Relaxed crystal structures

CrMn3P4 (Pm), relaxed in r2SCAN:
{"group": "Pm", "cell": {"a": 5.444, "b": 3.367, "c": 5.947, "beta": 90.11}, "sites": [["Cr", "1a", 0.007, 0, 0.196], ["Mn", "1b", 0.4996, 0.5, 0.707], ["Mn", "1b", 0.9989, 0.5, 0.7826], ["Mn", "1a", 0.5059, 0, 0.2876], ["P", "1a", 0.2087, 0, 0.5759], ["P", "1b", 0.2946, 0.5, 0.0705], ["P", "1b", 0.7958, 0.5, 0.4102], ["P", "1a", 0.7161, 0, 0.9052]]}
